Relaxed structures from a DFT study of these cases:
- an O vacancy with added N near the interface of amorphous Al2O3 on amorphous InGaZnO4
- an O vacancy near the interface of amorphous Al2O3 on amorphous InGaZnO4

They can include metastable forms and reference structures, such as a clean host or a free molecule. Learned potentials proposed many of the starting structures, and made any amorphous part.

A periodic cell (Al52Ga20In20NO157Zn20, charge +1), relaxed in r2SCAN:
270
Lattice="11 0 0 0 11 0 0 0 25.6374" pbc="T T T"
O 7.594 9.477 0.235
O 0.305 9.915 0.248
Ga 8.318 3.754 0.318
In 2.595 3.949 0.497
Zn 6.982 0.254 0.702
Zn 3.586 0.536 0.7
O 5.729 7.178 0.682
Ga 5.712 5.293 1.09
O 8.987 5.329 1.104
In 3.598 7.504 1.094
In 9.432 9.09 1.061
O 5.879 3.23 1.187
In 10.967 6.144 1.186
O 1.41 7.717 1.155
O 3.858 5.377 1.339
O 3.111 2.206 1.647
O 9.106 2.671 1.619
Zn 0.009 2.896 1.644
O 3.364 9.804 1.604
O 0.429 0.974 1.749
Zn 1.486 9.641 1.852
O 0.946 4.474 2.192
O 5.84 0.286 2.365
O 8.797 10.615 2.457
Ga 5.808 2.119 2.584
O 9.645 7.548 2.553
O 6.406 5.549 2.887
Zn 8.456 5.818 2.957
Ga 10.373 0.31 3.083
O 4.303 7.688 3.108
Ga 2.852 2.026 3.437
Zn 8.854 2.881 3.514
O 0.399 9.732 3.498
In 4.287 9.873 3.496
O 1.039 6.716 3.733
O 7.164 2.095 3.844
O 4.601 2.689 3.898
Zn 4.98 4.698 3.977
Ga 1.34 4.871 3.981
Ga 10.729 7.992 3.992
In 7.377 10.914 4.132
O 2.926 0.362 4.156
O 9.35 4.555 4.264
Zn 2.862 7.126 4.272
In 6.039 7.314 4.308
O 1.646 3.002 4.373
O 10.107 1.471 4.487
O 6.032 9.378 4.478
O 3.203 5.196 4.582
O 7.934 6.904 5.028
Zn 1.609 10.209 5.019
O 2.955 8.84 5.133
Ga 5.713 2.412 5.505
O 8.767 10.05 5.473
O 6.154 4.229 5.557
Zn 0.116 2.943 5.652
O 10.663 8.136 5.801
O 6.57 0.876 5.946
O 0.837 4.886 5.901
In 8.268 4.991 5.963
O 5.072 6.817 6.149
In 2.784 4.033 6.377
In 9.753 0.543 6.474
O 4.13 2.315 6.589
In 8.662 8.244 6.617
Zn 0.277 6.51 6.725
O 0.813 10.753 6.707
In 3.868 8.28 6.932
O 9.711 2.623 7.026
Zn 2.717 0.906 7.098
O 1.485 2.511 7.174
O 4.131 10.381 7.339
Zn 5.634 5.358 7.372
O 9.402 6.288 7.391
O 1.739 7.647 7.587
In 6.309 10.82 7.682
O 7.422 4.425 7.801
O 7.019 8.819 7.823
Ga 0.774 9.249 7.81
O 8.403 0.407 8.129
O 3.971 4.494 8.053
In 8.079 2.543 8.505
Ga 4.372 2.683 8.54
O 6.056 1.875 8.635
O 10.073 9.016 8.551
In 0.236 3.036 8.778
Zn 8.557 5.483 9.017
O 4.163 8.289 9.043
O 3.281 1.155 9.115
Ga 3.816 10.184 9.249
O 5.883 6.06 9.283
O 1.886 9.746 9.285
O 10.895 1.129 9.57
O 9.443 3.796 9.643
Zn 2.221 7.603 9.557
In 6.28 8.094 9.636
O 5.628 10.396 9.873
O 1.667 3.873 10.024
In 9.312 10.905 9.963
Zn 1.593 0.495 10.08
Ga 9.951 7.872 10.062
O 8.295 7.015 10.205
Ga 4.62 5.236 10.306
O 0.462 6.912 10.331
O 4.515 3.371 10.377
Zn 6.09 1.37 10.545
O 8.058 1.51 10.581
O 3.146 6.386 10.771
Ga 2.857 2.961 11.176
O 9.707 9.327 11.233
In 1.198 5.345 11.582
O 3.347 9.362 11.613
O 2.164 1.351 11.685
In 9.231 2.827 11.7
O 5.878 8.369 11.846
Zn 7.494 6.198 11.935
Ga 4.198 7.465 11.948
O 5.361 5.849 12.032
Zn 5.074 10.275 12.071
O 5.27 1.185 12.218
O 10.923 3.776 12.276
O 8.063 4.446 12.378
O 2.843 4.208 12.517
O 10.156 1.125 12.779
Ga 9.749 8.843 13.025
Ga 0.968 1.268 13.061
O 8.239 7.676 13.141
Ga 2.214 9.174 13.074
O 0.544 8.281 13.288
Zn 4.392 4.747 13.425
O 3.274 7.627 13.522
O 0.713 5.656 13.655
Ga 6.657 8.374 13.73
Ga 5.951 1.865 13.771
O 7.793 2.112 13.911
O 5.984 10.055 13.939
O 1.598 10.717 13.904
O 5.891 3.729 13.965
Al 7.738 4.013 14.072
Al 0.105 4.056 14.076
O 1.096 2.576 14.293
O 9.422 9.925 14.398
Al 0.626 7.07 14.633
In 9.346 1.018 14.82
O 9.456 3.864 14.801
O 7.417 5.577 15.001
O 5.683 7.638 15.214
O 3.414 9.496 15.216
N 5.057 1.305 15.326
O 4.117 5.723 15.279
Al 3.692 7.574 15.33
Al 4.957 10.456 15.316
O 10.168 7.306 15.527
O 1.999 6.914 15.703
Al 1.931 10.452 15.676
O 3.067 3.457 15.88
Al 5.815 5.714 15.863
O 0.681 4.326 16.033
Al 2.435 5.134 16.041
Al 8.664 6.499 15.965
Al 1.418 2.556 16.082
Al 9.57 9.316 16.087
O 2.273 1.025 16.311
O 8.124 8.213 16.277
O 0.424 9.726 16.342
O 10.616 1.936 16.384
Al 4.57 2.744 16.441
O 8.634 10.879 16.542
Al 9.838 3.578 16.62
O 5.768 4.072 16.74
O 5.487 9.762 16.845
Al 6.512 8.272 16.941
O 8.093 2.659 17.128
O 8.878 5.11 17.135
O 3.923 7.68 17.298
O 6.56 6.442 17.369
Al 7.315 4.173 17.594
O 2.708 10.172 17.719
Al 8.031 0.995 17.766
O 2.487 5.261 17.82
Al 4.162 9.297 17.928
O 4.297 1.959 17.981
O 1.546 2.606 18.08
Al 0.924 9.612 18.073
Al 2.633 1.064 18.194
Al 2.707 6.905 18.349
O 10.318 3.534 18.469
O 6.552 0.511 18.638
Al 1.167 4.335 18.643
O 1.344 7.975 18.555
O 10.178 9.143 18.628
Al 10.909 1.837 18.748
O 6.773 8.523 18.72
O 0.883 0.238 18.859
O 9.355 0.93 18.946
O 0.112 5.762 18.91
Al 7.184 6.78 19.092
Al 9.443 5.042 19.214
O 7.479 4.687 19.286
O 8.928 6.82 19.302
Al 10.67 7.465 19.269
Al 5.177 1.498 19.473
O 4.572 9.336 19.675
Al 9.505 10.357 19.729
Al 6.425 9.972 19.796
O 3.356 0.881 19.917
O 3.466 6.757 19.944
O 1.899 4.267 20.342
O 5.967 6.373 20.33
O 0.501 1.939 20.502
O 6.014 2.792 20.47
O 8.015 10.17 20.558
Al 1.017 0.207 20.761
Al 6.176 4.613 20.777
Al 4.877 7.757 20.766
O 5.601 0.343 20.88
O 9.774 4.704 20.946
O 2.097 9.758 20.879
O 0.112 7.477 21.005
Al 3.791 10.476 20.978
Al 2.976 5.492 21.059
O 10.485 10.383 21.14
Al 1.356 3.031 21.507
O 6.226 8.755 21.493
O 4.397 4.582 21.636
Al 6.624 1.649 21.836
Al 0.06 5.776 21.822
Al 1.687 8.187 21.793
O 3.636 8.224 22.031
O 1.829 6.296 22.144
Al 7.607 9.602 22.173
O 8.29 2.335 22.268
O 7.203 4.854 22.298
Al 8.878 4.181 22.397
O 2.732 2.471 22.525
O 1.044 0.472 22.577
O 0.474 4.007 22.648
O 3.905 10.937 22.784
Al 4.184 3.387 22.931
Al 10.638 10.248 22.917
O 7.002 0.097 23.031
O 9.085 9.08 23.027
O 5.644 2.408 23.142
O 9.797 5.944 23.097
Al 2.513 0.868 23.338
O 0.788 8.849 23.295
O 5.043 6.422 23.627
Al 6.604 5.754 23.716
Al 4.17 7.896 23.657
Al 9.297 7.462 23.786
Al 5.377 10.819 23.778
Al 8.733 1.724 23.89
O 10.027 0.538 24.215
O 9.341 3.545 24.212
O 7.598 7.16 24.211
Al 0.123 3.951 24.343
O 5.378 9.113 24.28
O 4.092 3.487 24.7
O 2.849 8.031 24.785
O 2.184 0.543 24.996
Al 5.743 2.648 25.033
Al 1.069 8.386 25.033
O 6.721 4.601 25.103
O 7.533 1.954 25.198
O 1.017 5.164 25.228
Al 6.581 8.213 25.226
O 5.228 0.815 25.253
O 10.289 7.659 25.251
O 0.617 2.589 25.352
Al 0.475 0.752 25.517

A periodic cell (Al52Ga20In20NO157Zn20, charge +1), relaxed in r2SCAN:
270
Lattice="11 0 0 0 11 0 0 0 25.6374" pbc="T T T"
O 7.589 9.481 0.231
Ga 8.311 3.753 0.322
O 0.294 9.915 0.251
In 2.587 3.947 0.507
Zn 6.963 0.253 0.694
Zn 3.563 0.538 0.69
O 5.722 7.183 0.674
Ga 5.706 5.296 1.091
O 8.982 5.327 1.109
In 3.591 7.509 1.088
O 1.405 7.717 1.146
In 9.425 9.087 1.061
O 5.863 3.227 1.187
In 10.964 6.141 1.182
O 3.852 5.383 1.334
O 9.099 2.665 1.618
Zn 0.004 2.89 1.649
O 3.359 9.809 1.605
O 3.1 2.2 1.655
O 0.424 0.968 1.752
Zn 1.481 9.64 1.852
O 0.945 4.468 2.194
O 5.843 0.288 2.368
O 9.65 7.544 2.548
O 8.805 10.606 2.465
Ga 5.809 2.12 2.587
O 6.401 5.545 2.886
Zn 8.457 5.814 2.965
Ga 10.379 0.301 3.094
O 4.304 7.691 3.102
Ga 2.849 2.021 3.448
Zn 8.864 2.874 3.516
O 0.41 9.726 3.507
In 4.285 9.873 3.499
O 1.05 6.71 3.724
O 7.166 2.103 3.845
O 4.601 2.687 3.905
Zn 4.983 4.694 3.982
Ga 1.341 4.866 3.988
Ga 10.739 7.983 3.984
In 7.382 10.917 4.127
O 2.924 0.358 4.174
O 9.368 4.549 4.265
Zn 2.872 7.118 4.273
In 6.039 7.314 4.302
O 1.642 3.001 4.38
O 10.115 1.467 4.494
O 6.037 9.378 4.472
O 3.207 5.189 4.59
O 7.936 6.885 5.013
Zn 1.613 10.19 5.042
O 2.961 8.827 5.138
Ga 5.714 2.416 5.511
O 8.771 10.056 5.474
O 6.164 4.233 5.564
Zn 0.132 2.946 5.673
O 10.657 8.124 5.789
O 6.574 0.877 5.937
O 0.851 4.9 5.917
In 8.3 4.982 5.971
O 5.065 6.816 6.14
In 2.794 4.052 6.405
In 9.77 0.542 6.48
O 4.141 2.335 6.606
In 8.665 8.234 6.592
Zn 0.289 6.529 6.742
O 0.828 10.749 6.733
In 3.871 8.277 6.945
O 9.723 2.628 7.035
Zn 2.734 0.922 7.104
O 1.5 2.525 7.197
O 4.135 10.382 7.319
Zn 5.664 5.367 7.354
O 9.407 6.292 7.399
O 1.739 7.673 7.615
In 6.343 10.801 7.656
O 7.437 4.424 7.802
O 7.034 8.796 7.793
Ga 0.803 9.284 7.886
O 8.427 0.401 8.129
O 4.004 4.512 8.072
In 8.085 2.535 8.514
O 6.073 1.866 8.64
Ga 4.403 2.689 8.565
O 10.106 9.038 8.622
In 0.237 3.035 8.806
Zn 8.552 5.498 9.031
O 3.318 1.149 9.125
O 4.18 8.303 9.062
O 5.919 6.098 9.243
Ga 3.863 10.204 9.226
O 1.937 9.748 9.349
O 10.937 1.107 9.55
Zn 2.231 7.603 9.583
In 6.304 8.134 9.646
O 9.429 3.792 9.661
O 5.696 10.362 9.799
O 1.674 3.878 10.038
In 9.353 10.895 9.966
Zn 1.635 0.503 10.119
Ga 9.976 7.888 10.133
O 8.308 7.048 10.222
Ga 4.641 5.262 10.253
O 4.524 3.399 10.385
O 0.474 6.905 10.368
Zn 6.117 1.232 10.529
O 8.067 1.477 10.573
O 3.179 6.387 10.751
Ga 2.881 2.985 11.201
O 9.747 9.352 11.298
In 1.197 5.324 11.599
O 2.173 1.384 11.705
In 9.18 2.796 11.732
O 3.408 9.349 11.809
Zn 7.518 6.263 11.947
Ga 4.224 7.495 11.939
O 5.916 8.429 11.938
O 5.429 5.882 11.962
O 5.223 1.193 12.187
O 10.912 3.701 12.281
O 8.15 4.535 12.397
Zn 5.042 10.297 12.374
O 2.843 4.226 12.546
O 10.138 1.054 12.765
Ga 0.959 1.231 13.062
Ga 9.806 8.927 13.098
O 8.327 7.713 13.209
Ga 2.32 9.115 13.316
Zn 4.37 4.916 13.404
O 0.57 8.28 13.396
O 3.292 7.341 13.491
O 0.605 5.611 13.636
Ga 5.901 2.017 13.651
O 7.784 2.174 13.718
Ga 6.713 8.389 13.759
O 5.902 3.855 13.941
O 1.569 10.739 13.931
O 6.283 10.14 14.04
Al 0.072 4.001 14.086
Al 7.772 4.049 14.059
O 1.016 2.518 14.324
Al 0.67 6.994 14.63
O 9.506 9.928 14.591
In 9.313 1.066 14.775
O 9.439 3.778 14.842
O 7.484 5.567 15.042
O 3.164 9.229 15.093
O 5.761 7.588 15.224
O 4.146 5.687 15.328
Al 3.678 7.504 15.316
N 5.309 1.473 15.357
O 10.233 7.237 15.599
Al 6.211 10.887 15.646
O 1.997 6.791 15.726
Al 2.002 10.428 15.672
Al 5.845 5.707 15.835
O 3.06 3.425 15.855
Al 8.672 6.486 16.042
Al 1.418 2.527 16.081
O 0.66 4.276 16.06
Al 2.448 5.07 16.082
Al 9.862 8.975 16.059
O 7.841 0.314 16.211
O 2.3 1.014 16.307
O 8.217 8.241 16.36
O 0.5 9.667 16.374
O 10.557 1.869 16.457
Al 4.575 2.797 16.467
Al 9.827 3.569 16.671
O 5.759 4.118 16.78
O 5.562 9.727 16.796
Al 6.551 8.214 16.95
O 8.088 2.807 17.236
O 8.949 5.146 17.194
O 3.977 7.655 17.294
O 6.673 6.392 17.378
Al 7.299 4.327 17.626
O 2.753 10.164 17.683
Al 7.895 1.151 17.777
Al 4.215 9.303 17.85
O 2.517 5.221 17.855
O 4.28 1.99 17.993
O 1.542 2.582 18.059
Al 1.003 9.583 18.09
Al 2.649 1.064 18.174
Al 2.755 6.878 18.347
O 10.328 3.511 18.501
O 1.39 7.946 18.57
O 10.205 9.096 18.567
O 6.483 0.535 18.651
O 9.332 0.808 18.748
Al 10.894 1.788 18.654
Al 1.171 4.303 18.658
O 6.777 8.503 18.727
O 0.895 0.212 18.829
O 0.132 5.743 18.917
Al 9.467 5.039 19.232
Al 7.223 6.787 19.163
O 7.49 4.738 19.339
O 8.963 6.832 19.347
Al 10.71 7.44 19.28
Al 5.127 1.519 19.5
O 4.567 9.339 19.636
Al 9.487 10.302 19.664
Al 6.395 9.971 19.803
O 3.335 0.876 19.916
O 3.479 6.735 19.956
O 1.896 4.237 20.355
O 5.968 6.385 20.358
O 0.46 1.919 20.453
O 6.01 2.8 20.475
O 8.004 10.189 20.527
Al 0.999 0.201 20.724
Al 6.171 4.62 20.802
Al 4.864 7.76 20.754
O 5.576 0.349 20.893
O 2.079 9.749 20.855
O 9.785 4.698 20.96
O 0.126 7.471 21.013
Al 3.772 10.46 20.967
Al 2.97 5.469 21.066
O 10.465 10.369 21.087
Al 1.316 2.993 21.493
O 6.218 8.777 21.467
O 4.395 4.571 21.647
Al 6.614 1.653 21.839
Al 0.069 5.769 21.833
Al 1.685 8.18 21.79
O 3.633 8.247 22.019
O 1.839 6.285 22.156
Al 7.604 9.616 22.152
O 8.281 2.337 22.267
O 7.202 4.855 22.314
Al 8.879 4.185 22.407
O 1.02 0.474 22.538
O 2.712 2.456 22.512
O 0.465 3.984 22.652
O 3.882 10.926 22.777
Al 4.161 3.37 22.933
Al 10.624 10.246 22.88
O 6.997 0.099 23.024
O 9.078 9.078 22.998
O 5.626 2.397 23.145
O 9.8 5.942 23.103
Al 2.487 0.855 23.321
O 0.782 8.86 23.285
O 5.039 6.435 23.615
Al 4.163 7.907 23.649
Al 6.594 5.758 23.724
Al 9.293 7.464 23.778
Al 5.363 10.826 23.764
Al 8.723 1.722 23.889
O 10.019 0.532 24.197
O 9.331 3.543 24.216
O 7.594 7.165 24.207
Al 0.117 3.939 24.346
O 5.375 9.119 24.267
O 4.075 3.479 24.7
O 2.842 8.042 24.776
O 2.163 0.534 24.98
Al 5.729 2.644 25.036
Al 1.059 8.395 25.026
O 6.711 4.606 25.11
O 5.213 0.81 25.25
O 7.52 1.953 25.196
O 1.01 5.155 25.229
O 10.283 7.664 25.242
Al 6.574 8.22 25.219
O 0.602 2.579 25.357
Al 0.459 0.745 25.516

A periodic cell (Al52Ga20In20NO157Zn20, charge +2, net moment 1 μB), relaxed in r2SCAN:
270
Lattice="11 0 0 0 11 0 0 0 25.6374" pbc="T T T"
Ga 8.267 3.726 0.105
O 7.578 9.458 0.2
O 0.28 9.891 0.225
In 2.597 3.963 0.489
Zn 6.836 0.136 0.744
Zn 3.507 0.548 0.691
O 5.726 7.18 0.661
In 9.414 9.076 1.038
Ga 5.693 5.294 1.089
In 3.604 7.53 1.069
O 1.417 7.715 1.128
O 5.798 3.21 1.166
O 8.99 5.208 1.172
In 0.012 6.138 1.225
O 3.843 5.398 1.314
Zn 0.095 2.868 1.608
O 9.137 3.009 1.62
O 3.337 9.813 1.595
O 0.263 0.955 1.688
O 2.997 2.205 1.655
Zn 1.462 9.629 1.83
O 0.942 4.457 2.214
O 5.758 0.276 2.383
O 8.755 10.587 2.438
O 9.632 7.504 2.521
Ga 5.82 2.118 2.58
O 6.394 5.541 2.871
Zn 8.423 5.835 3.047
Ga 10.331 0.26 3.098
O 4.296 7.699 3.087
Ga 2.842 2.035 3.467
O 0.381 9.71 3.48
In 4.247 9.877 3.505
Zn 8.899 2.888 3.576
O 7.243 2.037 3.728
O 1.032 6.703 3.676
O 4.609 2.671 3.896
Zn 4.984 4.695 3.989
Ga 1.333 4.865 4.002
Ga 10.718 7.964 3.97
In 7.35 10.905 4.127
O 2.873 0.357 4.15
Zn 2.856 7.115 4.246
O 9.372 4.569 4.293
In 6.01 7.323 4.308
O 1.638 3.006 4.418
O 10.121 1.469 4.465
O 5.998 9.385 4.497
O 3.201 5.191 4.576
O 7.915 6.874 4.992
Zn 1.577 10.187 5.036
O 2.925 8.823 5.116
O 8.765 10.063 5.449
O 6.168 4.209 5.535
Ga 5.641 2.428 5.553
Zn 0.131 2.976 5.715
O 10.63 8.118 5.766
O 6.551 0.911 5.908
O 0.845 4.935 5.916
In 8.279 4.971 5.999
O 5.035 6.815 6.13
In 2.771 4.086 6.422
In 9.746 0.564 6.458
O 4.08 2.343 6.609
In 8.648 8.237 6.582
O 0.808 10.768 6.728
Zn 0.262 6.548 6.764
In 3.848 8.292 6.925
O 9.682 2.65 7.008
Zn 2.676 0.943 7.127
O 1.466 2.574 7.25
O 4.104 10.4 7.297
Zn 5.637 5.394 7.373
O 9.38 6.298 7.406
O 1.715 7.697 7.61
In 6.312 10.813 7.627
O 7.402 4.42 7.812
O 7.018 8.811 7.77
Ga 0.794 9.311 7.9
O 8.401 0.41 8.095
O 3.982 4.521 8.073
In 8.05 2.533 8.504
O 6.035 1.872 8.626
Ga 4.371 2.709 8.579
O 10.095 9.047 8.625
In 0.198 3.057 8.855
Zn 8.503 5.5 9.048
O 4.164 8.315 9.035
O 3.297 1.166 9.127
O 5.931 6.12 9.25
Ga 3.845 10.215 9.207
O 1.927 9.774 9.353
O 10.912 1.112 9.556
Zn 2.248 7.619 9.573
In 6.292 8.154 9.635
O 9.374 3.764 9.69
O 5.674 10.367 9.769
In 9.336 10.869 9.921
Zn 1.618 0.527 10.128
O 1.599 3.885 10.144
Ga 9.983 7.893 10.147
O 8.314 7.065 10.222
Ga 4.687 5.286 10.297
O 4.507 3.424 10.397
O 0.496 6.932 10.378
Zn 6.071 1.214 10.516
O 8.022 1.416 10.554
O 3.201 6.408 10.759
Ga 2.881 3.01 11.243
O 9.758 9.367 11.3
In 1.29 5.424 11.64
O 2.166 1.403 11.714
In 9.079 2.72 11.748
O 3.407 9.36 11.815
Zn 7.528 6.293 11.948
O 5.923 8.473 11.934
O 5.459 5.921 11.976
Ga 4.25 7.518 11.95
O 5.211 1.216 12.202
O 10.765 3.794 12.333
O 8.261 4.584 12.407
Zn 5.031 10.317 12.39
O 2.828 4.244 12.585
O 10.158 1.088 12.757
Ga 0.977 1.209 13.082
Ga 9.805 8.942 13.101
O 8.33 7.731 13.211
Ga 2.32 9.109 13.316
Zn 4.38 4.926 13.42
O 0.566 8.286 13.399
O 3.285 7.336 13.483
Ga 5.927 2.058 13.639
O 0.549 5.634 13.627
O 7.814 2.193 13.67
Ga 6.715 8.401 13.757
O 5.946 3.886 13.9
O 1.569 10.729 13.94
O 6.278 10.149 14.04
Al 7.783 4.089 14.055
Al 0.056 4.043 14.192
O 0.998 2.548 14.29
Al 0.652 7.012 14.644
O 9.509 9.941 14.6
In 9.314 1.07 14.778
O 9.412 3.788 14.882
O 7.491 5.6 15.037
O 3.171 9.231 15.088
O 5.753 7.598 15.219
O 4.147 5.694 15.335
Al 3.68 7.507 15.311
N 5.34 1.488 15.364
O 10.226 7.245 15.626
Al 6.212 10.872 15.644
O 1.997 6.788 15.71
Al 2.007 10.423 15.683
O 3.054 3.424 15.836
Al 5.85 5.717 15.822
O 0.663 4.288 16.034
Al 1.412 2.526 16.069
Al 2.462 5.074 16.075
Al 8.663 6.499 16.067
Al 9.855 8.986 16.083
O 7.826 0.334 16.206
O 2.282 1.015 16.296
O 10.543 1.878 16.441
O 8.203 8.257 16.364
O 0.504 9.663 16.368
Al 4.561 2.816 16.47
Al 9.777 3.548 16.701
O 5.757 4.122 16.758
O 5.556 9.73 16.8
Al 6.539 8.215 16.953
O 8.928 5.141 17.207
O 8.059 2.805 17.258
O 3.975 7.658 17.295
O 6.667 6.396 17.377
Al 7.277 4.336 17.634
O 2.749 10.165 17.673
Al 7.88 1.146 17.783
O 2.517 5.218 17.847
Al 4.209 9.305 17.852
O 4.265 1.995 17.983
O 1.528 2.585 18.051
Al 1.001 9.578 18.084
Al 2.635 1.062 18.157
Al 2.755 6.874 18.345
O 10.31 3.499 18.502
O 10.193 9.087 18.53
O 1.389 7.941 18.557
O 6.465 0.531 18.659
O 9.323 0.798 18.741
Al 10.888 1.784 18.658
Al 1.168 4.304 18.653
O 6.765 8.506 18.733
O 0.888 0.208 18.826
O 0.122 5.732 18.897
Al 9.461 5.036 19.235
Al 7.223 6.792 19.163
O 7.465 4.747 19.343
O 8.957 6.829 19.344
Al 10.709 7.428 19.266
Al 5.098 1.508 19.487
O 4.567 9.35 19.641
Al 9.479 10.283 19.641
Al 6.389 9.977 19.807
O 3.357 0.85 19.901
O 3.482 6.733 19.954
O 1.899 4.235 20.343
O 5.967 2.828 20.433
O 5.97 6.405 20.37
O 0.453 1.911 20.456
O 8.002 10.176 20.521
Al 0.971 0.193 20.723
Al 4.857 7.767 20.748
Al 6.156 4.642 20.784
O 2.05 9.743 20.84
O 5.61 0.369 20.929
O 9.774 4.668 20.958
O 0.127 7.468 20.986
Al 3.738 10.425 20.972
Al 2.965 5.469 21.067
O 10.446 10.352 21.069
Al 1.305 3.001 21.48
O 6.202 8.797 21.484
O 4.391 4.569 21.654
Al 6.575 1.724 21.759
Al 0.071 5.775 21.811
Al 1.663 8.156 21.764
O 3.625 8.285 21.995
Al 7.62 9.584 22.136
O 1.851 6.288 22.157
O 8.237 2.296 22.259
O 7.186 4.824 22.3
Al 8.868 4.141 22.402
O 0.995 0.439 22.544
O 2.696 2.429 22.488
O 0.484 3.998 22.644
O 3.869 10.923 22.773
Al 4.139 3.344 22.909
Al 10.618 10.196 22.854
O 9.075 9.045 22.982
O 7.1 0.095 23.108
O 5.597 2.337 23.134
O 9.828 5.976 23.066
Al 2.461 0.841 23.314
O 0.765 8.82 23.276
O 5.046 6.474 23.589
Al 4.153 7.935 23.622
Al 6.583 5.757 23.686
Al 5.361 10.845 23.738
Al 8.454 1.344 23.773
Al 9.304 7.449 23.77
O 9.94 0.438 24.157
O 9.303 3.679 24.172
O 7.605 7.135 24.203
O 5.381 9.137 24.24
Al 0.082 3.945 24.323
O 4.055 3.456 24.676
O 2.845 8.056 24.763
O 2.122 0.537 24.974
Al 5.682 2.615 25.04
Al 1.056 8.374 25.011
O 6.67 4.612 25.089
O 7.514 1.943 25.193
Al 6.563 8.197 25.178
O 5.194 0.79 25.253
O 0.513 2.546 25.302
O 0.996 5.125 25.253
O 10.264 7.622 25.266
Al 0.387 0.722 25.454
